Relaxed structures: I-42m Cu2CdSnS4(001) on P4/nmm Bi2OS2(001)

1 cell of Cu2CdSnS4(001) on 2 of Bi2OS2(001), with [100] along [110]; the film is strained by +0.5% and +0.5% in the plane and −0.7% along its normal. The learned potential PET-MAD placed the film on the substrate, for up to three pairs of terminations. DFT then relaxed up to 6 Å on each side of the interface, with the rest of the substrate held and the rest of the film rigid, and the same atoms of each slab alone.

The interface (16 Bi, 5 Cd, 10 Cu, 8 O, 36 S and 5 Sn atoms), relaxed in r2SCAN+rVV10:
80
Lattice="3.9508 3.9508 0 -3.9508 3.9508 0 0 0 67.2" pbc="T T F"
S 0.004 1.98 7.41
S 0.004 5.93 7.41
Bi -1.984 3.952 7.753
Bi 1.967 3.952 7.753
S -1.975 3.952 10.239
S 1.976 3.952 10.239
Bi 0 1.975 11.573
Bi 0 5.926 11.573
O 0 0 12.829
O -1.975 1.975 12.829
O 1.975 1.975 12.829
O 0 3.951 12.829
Bi -1.975 3.951 14.083
Bi 1.975 3.951 14.083
S 0 1.975 15.435
S 0 5.926 15.435
Bi 0 1.975 17.938
Bi 0 5.926 17.938
S -1.975 3.951 18.3
S 1.975 3.951 18.3
S 0 1.975 21.277
S 0 5.926 21.277
Bi -1.975 3.951 21.639
Bi 1.975 3.951 21.639
S -1.975 3.951 24.142
S 1.975 3.951 24.142
Bi 0 1.975 25.494
Bi 0 5.926 25.494
O 0 0 26.749
O -1.975 1.975 26.749
O 1.975 1.975 26.749
O 0 3.951 26.749
Bi -1.975 3.951 28.003
Bi 1.975 3.951 28.003
S 0.004 1.96 29.35
S -0.002 5.932 29.356
Bi 0.008 1.95 31.853
Bi -0.004 5.919 31.853
S 1.877 3.943 32.138
S -2.013 3.909 32.306
Cu -1.062 3.869 34.416
S -0.577 1.84 35.132
S -0.721 5.944 35.156
Sn 1.317 1.984 36.646
Cd 1.319 5.912 36.65
S -2.619 4.016 38.15
S 1.329 3.877 38.165
Cu -0.651 3.942 39.337
Cu 3.313 3.942 39.333
S -0.716 1.965 40.516
S -0.579 5.919 40.515
Cd 1.329 1.964 42.026
Sn 1.329 5.914 42.028
S -2.62 3.872 43.538
S 1.325 4.007 43.538
Cu -0.649 3.942 44.724
Cu 3.303 3.941 44.722
S -0.579 1.968 45.906
S -0.716 5.916 45.907
Sn 1.329 1.964 47.419
Cd 1.329 5.915 47.417
S 1.331 3.872 48.928
S -2.626 4.007 48.929
Cu -0.648 3.941 50.113
Cu 3.302 3.942 50.115
S -0.716 1.965 51.298
S -0.579 5.919 51.296
Cd 1.329 1.964 52.807
Sn 1.329 5.914 52.809
S -2.62 3.872 54.319
S 1.325 4.007 54.32
Cu -0.649 3.939 55.512
Cu 3.303 3.937 55.503
S -0.582 1.962 56.666
S -0.715 5.916 56.669
Sn 1.326 1.96 58.19
Cd 1.329 5.911 58.218
S 1.466 3.844 59.718
S -2.77 4.028 59.718
Cu -0.651 3.933 59.789

The strained slab of I-42m Cu2CdSnS4(001) alone (5 Cd, 10 Cu, 20 S and 5 Sn atoms), relaxed in r2SCAN+rVV10:
40
Lattice="3.9508 3.9508 0 -3.9508 3.9508 0 0 0 38.4" pbc="T T F"
Cu -0.651 3.938 6.803
S -0.561 1.819 6.883
S -0.739 6.058 6.884
Sn 1.325 1.961 8.423
Cd 1.326 5.912 8.404
S 1.324 3.87 9.939
S -2.628 4.002 9.938
Cu -0.652 3.934 11.112
Cu 3.3 3.935 11.114
S -0.722 1.957 12.298
S -0.585 5.911 12.296
Cd 1.323 1.956 13.808
Sn 1.322 5.907 13.81
S -2.626 3.864 15.319
S 1.318 4 15.32
Cu -0.655 3.935 16.506
Cu 3.296 3.934 16.504
S -0.585 1.96 17.687
S -0.722 5.908 17.689
Sn 1.322 1.956 19.2
Cd 1.323 5.907 19.198
S 1.325 3.864 20.71
S -2.633 4 20.71
Cu -0.654 3.934 21.895
Cu 3.296 3.935 21.897
S -0.722 1.957 23.079
S -0.585 5.911 23.078
Cd 1.323 1.956 24.589
Sn 1.322 5.907 24.591
S -2.626 3.864 26.101
S 1.318 4 26.101
Cu -0.656 3.931 27.294
Cu 3.297 3.929 27.285
S -0.588 1.954 28.448
S -0.722 5.909 28.451
Sn 1.32 1.953 29.972
Cd 1.323 5.904 30
S 1.459 3.836 31.5
S -2.776 4.021 31.499
Cu -0.658 3.926 31.571
